Relaxed structures from a DFT study of these cases:
- bulk polar (Pca21) ZrO2; stress-free
- bulk hcp Re; stress-free
- a shorted capacitor of polar (Pca21) ZrO2 (001) between Re(0001) electrodes; 8 cation planes thick, hcp Re strained to fit the film, abrupt single-domain model

They can include metastable forms, forms that only their symmetry keeps from distorting, and reference structures, such as a clean host or a free molecule. Many lattices were held, and may come from another functional. Learned potentials proposed many of the starting structures, and made any amorphous part.

A periodic stack of film and electrode (32 O, 24 Re and 16 Zr atoms), relaxed in r2SCAN+rVV10 with its third lattice vector free:
72
Lattice="0 5.0591 0 -5.2694 0 0 1.2024 -1.8413 33.9399" pbc="T T T"
Zr -2.858 2.414 0.049
Zr -0.113 4.927 0.051
O -1.817 0.855 0.778
O -4.491 1.458 0.918
O -1.225 3.472 1.109
O -3.838 3.908 1.203
Zr -2.511 -0.125 2.555
Zr -5.147 2.553 2.582
O -0.739 0.859 3.274
O -3.358 1.559 3.285
O -1.46 3.55 3.763
O -4.087 3.941 3.786
Zr -0.196 -0.128 5.11
Zr -2.829 2.565 5.113
O -1.975 0.846 5.774
O -4.612 1.59 5.765
O -1.26 3.539 6.337
O -3.897 3.953 6.346
Zr -2.496 -0.135 7.646
Zr 0.138 2.57 7.646
O -0.706 0.833 8.28
O -3.343 1.599 8.278
O -1.425 3.535 8.888
O -4.06 3.954 8.892
Zr -0.202 -0.139 10.179
Zr -2.837 2.569 10.178
O -2.004 0.817 10.787
O -4.638 1.612 10.787
O -1.283 3.53 11.431
O -3.917 3.958 11.433
Zr -2.497 -0.138 12.705
Zr 0.137 2.567 12.704
O -0.672 0.786 13.263
O -3.308 1.64 13.266
O -1.409 3.515 13.977
O -4.043 3.97 13.978
Zr -0.227 -0.137 15.212
Zr -2.863 2.564 15.213
O -2.059 0.766 15.682
O -4.694 1.661 15.689
O -1.36 3.5 16.56
O -3.996 3.988 16.563
Zr -2.492 -0.147 17.713
Zr 0.137 2.572 17.717
O -0.786 0.868 18.109
O -3.414 1.565 18.109
Re -0.904 1.137 20.244
Re -3.527 1.285 20.23
Re -2.208 3.679 20.305
Re 0.44 3.784 20.306
Re -0.917 -0.388 22.443
Re -3.536 -0.341 22.398
Re -2.229 2.116 22.414
Re 0.398 2.126 22.372
Re -2.254 -1.307 24.683
Re 0.403 -1.313 24.659
Re -3.558 1.238 24.69
Re -0.924 1.208 24.666
Re -0.918 -0.383 26.824
Re 0.394 2.151 26.837
Re -3.564 -0.359 26.88
Re -2.233 2.166 26.866
Re -2.25 -1.266 29.114
Re 0.394 -1.319 29.145
Re -0.929 1.215 29.146
Re -3.553 1.273 29.117
Re -0.899 -0.425 31.235
Re -3.636 -0.351 31.253
Re 0.371 2.099 31.255
Re -2.163 2.17 31.273
O -2.329 -1.163 32.635
O -3.468 1.389 32.701
